Relaxed structures: P63/mmc Al5C3N(0001) on P63/mmc MoS2(0001)

1 cell of Al5C3N(0001) on 1 of MoS2(0001), with [2-1-10] along [11-20]; the film is strained by −4.4% and −4.4% in the plane and +1.9% along its normal. The learned potential PET-MAD placed the film on the substrate, for up to three pairs of terminations. DFT then relaxed up to 6 Å on each side of the interface, with the rest of the substrate held and the rest of the film rigid, and the same atoms of each slab alone.

The strained slab of P63/mmc Al5C3N(0001) alone (10 Al, 6 C and 2 N atoms), relaxed in r2SCAN+rVV10:
18
Lattice="3.1748 0 0 -1.5874 2.7494 0 0 0 33.6" pbc="T T F"
Al -0.002 1.833 7.229
C 3.172 0 7.526
Al 3.173 0 9.454
C -0.001 1.834 10.465
Al 1.586 0.917 11.474
C 1.586 0.919 13.388
Al -0.002 1.835 13.712
Al 1.587 0.918 15.755
N 0 1.835 15.758
Al 0 1.837 17.804
C 1.588 0.92 18.129
Al 1.589 0.92 20.041
C 0.002 1.837 21.046
Al 0.002 0.004 22.05
C 0.002 0 23.954
Al 0.002 1.833 24.306
Al 0.004 0.001 26.248
N 0.004 1.833 26.387

The interface (10 Al, 6 C, 4 Mo, 2 N and 8 S atoms), relaxed in r2SCAN+rVV10:
30
Lattice="3.1748 0 0 -1.5874 2.7494 0 0 0 57.6" pbc="T T F"
S 1.586 0.918 7.032
Mo -0.002 1.833 8.587
S 1.585 0.918 10.143
S 0 1.833 13.193
Mo 1.587 0.916 14.748
S 0 1.833 16.304
S 1.587 0.916 19.394
Mo 0 1.833 20.949
S 1.587 0.916 22.505
S -0.007 1.849 25.523
Mo 1.581 0.932 27.077
S -0.007 1.849 28.623
N 3.163 0.02 31.419
Al -0.012 1.853 31.473
Al -0.009 0.018 33.474
C -0.012 1.853 33.848
Al -0.014 1.854 35.758
C 3.161 0.021 36.769
Al 1.573 0.937 37.774
C 1.571 0.938 39.687
Al 3.158 0.022 40.009
N 3.158 0.02 42.056
Al 1.571 0.937 42.054
Al 3.157 0.019 44.102
C 1.57 0.936 44.427
Al 1.571 0.934 46.336
C 3.159 0.017 47.329
Al -0.013 1.851 48.356
C -0.019 1.852 50.284
Al 3.155 0.019 50.605

The strained slab of P63/mmc Al5C3N(0001) alone (10 Al, 6 C and 2 N atoms), relaxed in r2SCAN+rVV10:
18
Lattice="3.1748 0 0 -1.5874 2.7494 0 0 0 33.6" pbc="T T F"
N 3.158 0.023 7.202
Al -0.016 1.856 7.337
Al 3.159 0.023 9.283
C -0.016 1.856 9.632
Al -0.015 1.857 11.543
C 3.16 0.025 12.552
Al 1.572 0.941 13.557
C 1.57 0.942 15.47
Al 3.157 0.025 15.793
N 3.158 0.024 17.839
Al 1.57 0.94 17.837
Al 3.156 0.023 19.885
C 1.569 0.939 20.21
Al 1.57 0.938 22.119
C 3.158 0.021 23.112
Al -0.014 1.854 24.139
C -0.02 1.855 26.067
Al 3.155 0.022 26.388
